Relaxed crystal structures

FeO (C2/m), relaxed in r2SCAN+U:
{"group": "C2/m", "cell": {"a": 5.322, "b": 3.131, "c": 25.624, "beta": 90.86}, "sites": [["Fe", "2a", 0, 0, 0], ["Fe", "4i", 0.3376, 0, 0.1116], ["Fe", "4i", 0.0013, 0, 0.2097], ["Fe", "4i", 0.6675, 0, 0.3065], ["Fe", "4i", 0.3337, 0, 0.4032], ["Fe", "2c", 0, 0, 0.5], ["O", "4i", -0.0089, 0, 0.072], ["O", "4i", 0.6897, 0, 0.1611], ["O", "4i", 0.3122, 0, 0.2586], ["O", "4i", 0.0227, 0, 0.3545], ["O", "4i", 0.6447, 0, 0.452]]}

FeO (C2/m), relaxed in r2SCANh:
{"group": "C2/m", "cell": {"a": 5.317, "b": 2.962, "c": 6.122, "beta": 108.32}, "sites": [["Fe", "2a", 0, 0, 0], ["Fe", "2d", 0, 0.5, 0.5], ["O", "4i", 0.1103, 0, 0.3129]]}

FeO (R-3m), relaxed in r2SCANh:
{"group": "R-3m", "cell": {"a": 3.093, "c": 7.171}, "sites": [["Fe", "3a", 0, 0, 0], ["O", "3b", 0, 0, 0.5]]}
